Relaxed structures: amorphous Si48C24B17N11 at 2.721 g/cm³

A learned potential made each cell by melting and quenching, and DFT then relaxed it at 0 K.

A cell of the glass, at a fixed density (17 B, 24 C, 11 N and 48 Si atoms), relaxed in r2SCAN+rVV10:
100
Lattice="10.6407 0 0 0 10.6407 0 0 0 10.6407" pbc="T T T"
Si 2.65 8.404 0.13
Si 1.626 3.823 0.169
N 2.664 5.204 0.161
C 2.924 10.212 0.301
C 6.819 8.162 0.377
C 0.797 8.543 0.528
C 5.604 0.325 0.726
N 0.14 4.306 0.782
Si 5.481 6.972 1.138
Si 1.186 10.331 1.086
B 5.998 4.294 1.175
B 10.593 7.467 1.238
B 4.205 10.408 1.217
Si 8.541 8.118 1.314
N 2.202 2.774 1.379
C 3.623 7.547 1.489
C 5.124 2.991 1.557
Si 8.002 4.301 1.57
Si 2.532 6.049 1.67
Si 8.601 1.651 1.791
Si 6.255 1.468 2.092
B 0.241 4.821 2.134
C 0.637 6.367 2.138
Si 3.522 3.308 2.374
Si 8.586 10.023 2.659
C 1.108 0.435 2.798
Si 1.273 2.345 2.822
C 4.083 9.957 2.783
B 9.169 3.252 2.925
N 3.15 4.967 2.86
Si 6.257 5.602 2.886
B 3.682 8.394 2.863
Si 7.924 7.1 3.245
C 0.114 3.777 3.296
Si 2.803 0.41 3.584
C 2.958 2.243 3.79
Si 10.52 10.127 3.84
Si 0.253 6.938 3.864
B 5.302 10.285 3.891
C 3.411 7.628 4.247
Si 6.965 9.087 4.168
N 9.251 6.61 4.271
N 0.649 8.609 4.262
Si 2.977 5.745 4.407
Si 8.172 2.606 4.537
Si 6.009 1.608 4.676
B 0.491 4.357 4.735
C 1.192 5.797 5.016
Si 3.948 2.823 5.237
Si 5.8 5.181 5.19
Si 2.088 8.662 5.203
N 2.609 10.413 5.307
B 4.341 8.062 5.407
Si 9.651 0.972 5.473
C 4.025 4.662 5.498
Si 4.452 10.025 5.75
Si 8.813 6.331 5.956
C 0.232 3.609 6.065
Si 7.704 4.226 6.143
C 0.335 2.106 6.264
Si 1.893 1.088 6.432
B 0.878 6.53 6.4
Si 7.619 8.327 6.377
Si 5.205 6.906 6.706
C 3.292 2.175 6.833
Si 6.696 0.906 6.89
B 4.051 5.285 6.934
C 1.633 7.91 6.854
C 10.474 4.424 7.108
C 10.293 5.925 7.157
Si 8.762 10.136 7.155
C 4.976 0.091 7.43
B 10.578 1.407 7.659
Si 0.438 9.297 7.709
B 4.119 1.31 7.863
B 6.365 7.854 7.877
C 1.217 0.348 7.959
Si 7.748 2.754 8.026
B 2.394 7.708 8.101
N 3.502 4.797 8.151
Si 2.859 3.206 8.311
C 9.475 2.074 8.609
Si 5.669 9.458 8.636
Si 10.342 3.648 8.748
Si 9.492 6.571 8.906
N 1.363 3.379 9.179
C 3.653 1.841 9.301
N 3.045 7.44 9.267
Si 7.046 6.911 9.477
Si 8.321 10.011 9.53
Si 2.109 0.707 9.614
Si 3.776 5.741 9.596
Si 10.236 8.577 9.708
Si 6.562 3.648 9.887
Si 9.543 1.167 10.267
B 5.679 5.487 10.267
Si 5.035 1.978 10.53
Si 9.469 4.941 10.486
B 6.332 9.715 10.505
N 0.601 0.827 10.57

A cell of the glass, at a fixed density (17 B, 24 C, 11 N and 48 Si atoms), relaxed in r2SCAN+rVV10:
100
Lattice="10.6407 0 0 0 10.6407 0 0 0 10.6407" pbc="T T T"
N 0.142 6.98 0.012
B 0.812 5.686 0.09
Si 9.255 10.365 0.239
Si 9.084 7.012 0.416
B 2.734 1.295 0.539
N 7.9 3.035 0.673
Si 7.157 4.585 0.664
Si 3.825 9.29 0.704
N 0.249 9.968 0.673
N 2.484 8.159 0.793
Si 7.039 9.268 0.841
N 1.986 5.469 0.924
N 7.904 0.153 1.335
Si 2.387 3.796 1.275
N 4.492 6.463 1.416
C 5.406 1.793 1.58
Si 7.258 1.751 1.718
Si 2.796 6.781 1.775
B 0.932 10.567 1.839
C 2.023 1.073 1.932
Si 0.016 3.088 2.127
C 9.138 6.538 2.265
C 6.83 5.125 2.411
C 4.207 9.766 2.417
B 5.036 0.562 2.493
C 6.701 8.338 2.463
Si 5.767 6.674 2.642
C 3.251 3.382 2.785
B 1.884 2.405 2.919
B 4.599 2.5 2.901
Si 10.331 5.315 2.99
B 8.163 5.543 3.041
B 5.625 9.405 3.052
N 0.964 9.896 3.124
Si 8.467 8.011 3.242
Si 2.662 10.419 3.233
C 7.56 2.36 3.5
Si 6.106 3.732 3.545
C 2.531 6.587 3.574
C 5.97 0.016 3.799
Si 9.26 2.805 4.066
Si 3.121 4.721 4.079
Si 10.38 9.128 4.06
Si 7.524 0.723 4.379
C 5.104 6.664 4.444
Si 4.671 1.158 4.56
B 1.652 2.647 4.67
B 3.562 6.998 4.695
B 5.006 5.041 4.767
Si 1.244 7.338 4.774
C 3.213 0.047 4.979
Si 8.65 4.893 5.097
B 9.043 10.348 5.151
C 1.919 4.057 5.376
Si 0.416 5.25 5.435
Si 8.282 7.214 5.461
Si 5.997 7.744 5.763
Si 1.862 0.994 5.916
C 2.718 7.753 5.945
C 5.357 1.934 6.107
Si 3.814 9.279 6.062
Si 9.454 1.703 6.2
B 6.793 1.438 6.313
Si 7.414 9.878 6.341
Si 5.182 3.828 6.413
Si 10.583 10.369 6.524
Si 7.432 3.995 7.15
C 7.881 2.138 7.22
Si 2.979 4.17 7.15
Si 9.32 7.393 7.548
Si 4.513 1.159 7.686
Si 0.282 5.761 7.691
C 4.319 9.879 7.73
B 2.463 1.369 7.762
Si 2.027 7.418 7.784
Si 5.816 6.909 7.951
B 10.391 9.218 8.201
C 7.504 9.865 8.208
Si 3.736 6.073 8.441
Si 7.785 5.875 8.59
Si 5.788 9.087 8.659
Si 2.641 10.289 8.702
Si 7.565 1.07 8.767
C 1.298 8.895 8.758
Si 2.065 2.909 8.898
B 8.786 9.075 8.893
C 5.635 1.416 9.28
Si 0.169 4.184 9.461
N 9.045 1.125 9.798
B 4.917 0.222 10.081
N 8.047 5.758 10.342
C 3.328 0.111 10.384
C 3.019 2.754 10.547
C 8.494 8.685 10.476
C 5.492 9.435 10.473
Si 4.94 2.604 10.583
Si 9.434 2.646 10.605
N 5.589 4.261 10.588
Si 4.473 5.544 10.592
Si 1.018 8.519 10.574

A cell of the glass, at a fixed density (17 B, 24 C, 11 N and 48 Si atoms), relaxed in r2SCAN+rVV10:
100
Lattice="10.6407 0 0 0 10.6407 0 0 0 10.6407" pbc="T T T"
C 8.846 8.875 0.045
Si 3.02 3.286 0.088
B 4.347 5.613 0.143
Si 10.437 5.7 0.08
Si 4.343 9.801 0.087
Si 10.308 9.99 0.153
C 1.212 7.051 0.309
Si 7.806 1.466 0.36
Si 7.488 5.109 0.377
B 0.043 3.712 0.528
B 1.355 8.694 0.546
Si 5.799 6.802 0.752
N 8.898 6.013 0.876
Si 7.407 9.693 1.025
C 3.401 4.797 1.142
B 4.316 0.728 1.204
Si 8.914 7.622 1.447
Si 2.439 1.083 1.587
Si 9.831 1.432 1.577
Si 6.579 3.256 1.6
Si 2.194 6.114 1.658
C 10.397 3.169 1.895
C 7.428 8.265 2.404
Si 0.698 9.351 2.45
Si 4.575 4.306 2.583
B 6.024 7.586 2.587
Si 8.132 0.52 2.833
N 1.02 5.606 2.892
C 10.064 8.074 2.878
Si 5.07 0.834 3.056
B 6.802 1.946 3.18
Si 3.084 7.782 3.197
Si 0.185 4.135 3.392
Si 0.812 7.094 3.742
Si 5.08 9.1 3.679
N 0.623 10.432 3.803
Si 5.423 6.127 3.854
Si 8.517 8.486 3.894
Si 2.121 0.716 3.975
Si 4.029 2.75 4.252
C 8.379 10.244 4.472
C 7.214 2.42 4.625
Si 1.751 2.907 4.646
N 9.604 4.577 4.704
Si 10.09 10.613 5.09
N 8.366 7.337 5.194
Si 8.713 3.219 5.418
N 0.465 6.899 5.419
Si 3.853 7.43 5.485
C 5.606 8.635 5.543
Si 9.568 6.112 5.608
Si 7.626 0.854 5.681
B 6.431 3.165 5.766
C 4.876 3.123 5.9
C 9.541 1.548 5.998
Si 3.179 10.354 5.959
B 5.39 5.975 6.066
B 5.21 10.014 6.079
C 3.82 5.8 6.443
Si 7.225 7.934 6.403
N 10.582 9.575 6.377
Si 0.965 8.171 6.515
C 2.747 8.574 6.475
B 4.302 4.332 6.722
C 6.129 0.416 6.848
C 7.524 3.631 6.812
Si 1.516 2.3 6.864
C 10.379 1.864 7.12
C 6.448 6.428 7.152
Si 4.791 1.739 7.311
N 9.33 5.784 7.291
B 2.894 0.986 7.476
Si 7.754 5.233 7.711
C 8.109 8.972 7.947
Si 9.958 9.293 7.979
Si 2.991 5.973 8.156
N 1.429 5.236 8.284
C 0.465 7.866 8.321
Si 3.316 8.243 8.298
B 4.612 4.106 8.448
Si 7.039 10.485 8.434
Si 10.558 6.125 8.466
Si 7.176 3.006 8.566
Si 5.391 6.967 8.595
C 5.359 2.742 8.798
Si 1.601 3.595 8.799
Si 9.889 1.617 8.881
C 8.013 1.425 9.125
N 10.636 10.602 9.101
Si 2.008 0.328 9.168
N 7.665 4.548 9.335
C 4.4 5.43 9.262
B 1.56 7.8 9.534
B 7.835 8.433 9.481
C 6.449 7.785 9.869
C 0.343 2.7 9.954
B 2.596 9.229 9.96
B 6.13 9.423 10.046
B 1.55 1.779 10.571
Si 5.059 2.224 10.62

A cell of the glass, at a fixed density (17 B, 24 C, 11 N and 48 Si atoms), relaxed in r2SCAN+rVV10:
100
Lattice="10.6407 0 0 0 10.6407 0 0 0 10.6407" pbc="T T T"
B 7.336 4.548 0.039
C 7.324 3.057 0.087
Si 2.008 9.552 0.081
Si 3.977 5.85 0.242
Si 0.217 0.343 0.323
Si 0.168 4.455 0.307
C 4.92 1.067 0.412
B 3.491 1.823 0.461
Si 4.29 9.804 0.642
Si 7.796 7.414 0.763
Si 1.892 5.767 1.315
B 7.513 5.577 1.445
Si 0.5 7.694 1.407
Si 7.967 9.711 1.415
Si 8.076 2.17 1.482
C 2.67 1.871 1.775
Si 5.563 5.749 1.939
Si 5.998 1.109 1.963
N 6.481 10.066 2.143
Si 9.514 3.887 2.215
Si 9.608 0.514 2.277
Si 2.399 3.483 2.588
Si 5.243 8.965 2.683
C 8.379 5.277 2.75
Si 2.184 0.55 2.86
N 5.461 7.26 2.92
Si 9.685 6.63 3.139
Si 1.345 8.942 3.205
C 5.285 1.831 3.437
C 5.176 4.739 3.459
Si 2.379 6.198 3.665
Si 0.464 3.494 3.849
B 3.616 4.528 3.845
N 2.657 7.956 3.816
B 5.185 3.29 3.981
B 7.744 5.001 4.157
Si 5.505 6.292 4.403
N 7.841 9.288 4.445
C 5.064 9.516 4.436
Si 9.758 1.724 4.465
Si 4.51 0.629 4.609
C 2.586 0.821 4.633
N 0.392 9.446 4.585
Si 8.336 7.6 4.706
B 6.223 2.107 4.769
Si 7.915 3.09 4.765
Si 0.466 5.626 4.833
C 7.219 6.181 5.128
Si 3.728 8.397 5.108
B 6.538 9.512 5.121
C 3.538 3.524 5.16
B 2.77 2.148 5.44
Si 9.391 9.705 5.351
N 4.396 6.894 5.638
Si 1.595 10.244 5.635
B 5.068 3.037 5.755
C 5.427 1.465 5.99
B 9.747 0.721 6.298
C 9.127 8.157 6.332
N 2.754 9.122 6.334
B 2.987 3.808 6.648
B 6.833 6.472 6.646
N 6.556 9.591 6.584
C 0.368 5.827 6.744
C 0.578 0.355 6.929
Si 8.284 3.747 6.925
C 2.415 2.338 6.958
Si 7.509 8.286 7.25
Si 5.98 3.857 7.276
Si 4.254 6.418 7.331
Si 5.948 0.364 7.361
B 9.782 5.003 7.4
Si 10.433 7.51 7.388
B 1.023 1.788 7.452
C 5.925 5.66 7.639
C 2.972 5.021 7.702
B 1.381 5.074 7.746
Si 8.871 1.766 7.809
Si 3.376 9.35 7.929
N 4.337 0.137 8.137
Si 0.46 9.7 8.239
Si 3.647 1.762 8.27
N 4.219 7.901 8.287
C 0.001 2.496 8.413
B 0.213 4.085 8.626
C 7.255 0.923 8.677
C 5.072 2.983 8.654
N 2.01 9.521 8.987
C 7.688 8.458 9.079
Si 3.703 4.086 9.3
Si 6.813 5.801 9.255
Si 9.324 5.529 9.361
C 9.917 9.97 9.637
Si 8.048 10.198 9.679
Si 6.122 1.983 9.799
C 2.8 2.457 9.832
Si 9.531 8.026 9.765
C 6.712 7.563 9.88
Si 4.863 7.862 9.924
Si 0.952 2.387 10.057

A cell of the glass, at a fixed density (17 B, 24 C, 11 N and 48 Si atoms), relaxed in r2SCAN+rVV10:
100
Lattice="10.6407 0 0 0 10.6407 0 0 0 10.6407" pbc="T T T"
N 8.85 4.622 0.092
Si 7.222 5.094 0.111
Si 2.659 9.213 0.078
C 2.508 7.3 0.175
Si 5.583 8.468 0.226
Si 6.68 10.506 0.196
Si 1.331 3.273 0.437
Si 10.201 10.312 0.436
Si 5.453 2.489 0.472
Si 0.619 7.481 0.462
C 4.182 4.687 0.678
Si 3.466 6.257 1.317
C 6.535 1.285 1.406
N 0.667 4.543 1.399
Si 2.926 1.168 1.516
N 1.322 1.843 1.479
Si 9.585 4.273 1.601
N 2.959 10.049 1.569
C 4.883 3.807 1.729
C 9.159 2.426 1.764
B 7.658 2.127 2.189
N 10.213 10.449 2.197
Si 5.382 7.206 2.268
C 0.129 7.571 2.295
Si 7.049 5.571 2.405
Si -0.001 1.452 2.62
B 9.27 7.057 2.626
B 6.1 3.93 2.718
C 8.885 5.563 2.689
Si 1.614 4.849 2.826
B 1.4 7.065 3.036
Si 5.575 1.288 3.089
Si 3.647 3.547 3.134
C 3.713 1.681 3.153
C 8.371 8.112 3.242
Si 9.905 9.085 3.23
Si 2.992 9.554 3.315
C 6.769 2.685 3.479
B 4.959 9.39 3.781
N 5.916 10.455 3.942
C 2.243 7.916 4.027
C 5.315 7.91 4.018
N 0.505 4.292 4.053
Si 9.743 5.285 4.3
Si 2.499 0.875 4.429
C 0.677 1.462 4.459
Si 7.109 7.713 4.508
Si 3.797 7.113 4.84
Si 4.116 4.697 5.143
B 1.027 8.247 5.114
C 10.481 9.319 5.054
Si 7.622 2.931 5.156
Si 0.529 3.178 5.443
C 8.549 4.498 5.361
Si 6.956 10.618 5.35
B 0.094 0.272 5.5
Si 7.117 5.678 5.708
N 7.413 8.926 5.852
Si 8.889 1.172 5.974
Si 0.232 6.417 6.108
B 5.7 4.376 6.435
Si 2.566 3.585 6.5
B 9.549 4.097 6.538
N 3.673 7.765 6.462
Si 9.184 8.912 6.464
Si 3.353 1.378 6.58
C 6.496 2.968 6.734
Si 5.643 1.272 6.844
Si 2.036 7.997 7.035
C 9.596 7.269 7.188
Si 1.156 10.341 7.367
Si 8.214 6.153 7.639
Si 6.793 8.993 7.624
Si 4.846 7.662 7.736
B 8.467 0.769 7.977
C 8.935 4.416 7.976
Si 5.182 5.426 8.033
C 2.621 0.581 8.127
C 8.519 9.839 8.092
Si 7.487 3.213 8.365
B 10.382 7.488 8.509
Si 2.974 4.501 8.608
B 0.438 9.035 8.815
Si 5.459 0.028 8.893
N 8.363 1.782 9.027
B 3.472 10.134 9.045
Si 1.973 6.572 9.099
B 4.339 8.77 9.296
B 3.275 1.024 9.475
Si 9.98 4.634 9.459
C 0.135 6.369 9.563
Si 7.241 7.199 9.622
C 6.216 3.751 9.812
N 0.122 3.067 9.854
B 4.77 4.527 9.854
Si 8.463 9.277 9.948
C 0.839 9.252 10.308
Si 9.553 1.881 10.408
B 3.205 3.569 10.422
C 3.701 1.998 10.58

A cell of the glass, at a fixed density (17 B, 24 C, 11 N and 48 Si atoms), relaxed in r2SCAN+rVV10:
100
Lattice="10.6407 0 0 0 10.6407 0 0 0 10.6407" pbc="T T T"
Si 7.015 0.137 0.183
B 7.258 5.468 0.186
C 10.453 5.772 0.183
Si 5.564 8.975 0.202
B 8.812 9.859 0.193
B 2.833 6.861 0.313
B 4.523 6.331 0.506
Si 0.056 1.679 0.693
Si 3.101 4.855 0.737
C 8.89 8.341 0.731
C 9.632 3.198 1.052
Si 7.39 7.173 1.126
Si 5.634 2.434 1.152
B 3.983 1.272 1.528
C 7.247 1.459 1.515
Si 5.662 4.757 1.603
B 5.257 7.55 1.557
C 0.805 8.954 1.587
B 8.423 2.558 1.822
Si 0.059 4.624 1.82
B 4.163 9.021 1.807
Si 2.449 7.941 1.94
B 10.05 8.316 1.951
C 1.938 4.27 2.173
C 0.835 1.144 2.314
Si 2.416 2.323 2.413
B 1.027 10.194 2.534
C 4.138 10.536 2.478
N 7.557 6.513 2.801
N 8.317 2.716 3.236
Si 6.216 7.491 3.194
Si 7.613 1.163 3.33
N 9.929 4.957 3.381
C 9.785 7.935 3.489
N 6.86 9.037 3.596
C 2.298 7.172 3.736
N 8.945 0.131 3.827
Si 2.494 5.244 3.807
Si 8.917 6.314 3.796
Si 5.472 10.125 3.777
Si 10.561 0.802 4.019
Si 4.94 4.947 3.966
C 1.128 9.952 4.116
Si 2.947 10.514 4.074
Si 8.518 9.151 4.242
Si 9.265 3.595 4.338
N 6.279 0.902 4.363
N 5.311 6.743 4.534
Si 0.757 8.121 4.493
Si 2.937 2.12 4.718
Si 3.722 7.645 4.914
C 4.219 9.442 4.99
C 10.444 2.318 5.116
B 1.196 2.875 5.388
C 8.217 5.995 5.563
Si 6.256 3.783 5.678
B 8.225 4.372 5.857
Si 6.209 1.431 6.012
Si 6.528 6.798 5.961
Si 2.006 4.469 6.187
C 8.505 8.699 6.197
C 0.484 7.446 6.32
C 7 8.564 6.371
B 4.691 9.619 6.491
Si 9.27 7.051 6.628
Si 3.983 1.578 6.73
B 10.262 2.607 6.711
C 3.262 7.087 6.683
C 6.205 9.594 6.789
B 1.721 6.598 6.912
C 9.125 3.698 7.093
C 9.217 9.613 7.144
Si 3.973 3.849 7.297
B 6.957 0.207 7.428
Si 1.906 0.747 7.378
Si 4.819 6.04 7.411
N 1.799 9.7 7.41
Si 0.317 8.844 7.577
Si 3.314 8.757 7.645
C 8.495 10.607 7.738
C 0.399 1.7 7.848
B 1.262 5.347 8.07
Si 9.919 4.942 8.244
N 9.116 6.551 8.366
Si 8.323 3.034 8.709
Si 9.538 1.014 8.819
Si 5.664 0.903 8.991
Si 2.569 4.14 9.166
N 0.399 8.187 9.342
Si 1.474 2.205 9.464
Si 6.043 3.187 9.453
Si 5.68 5.566 9.616
Si 1.323 6.402 9.791
Si 3.52 8.537 9.943
Si 9.602 7.255 9.965
Si 3.361 0.791 10.204
N 2.46 9.943 10.17
C 10.052 0.123 10.408
Si 8.986 4.49 10.502
Si 0.836 9.54 10.492
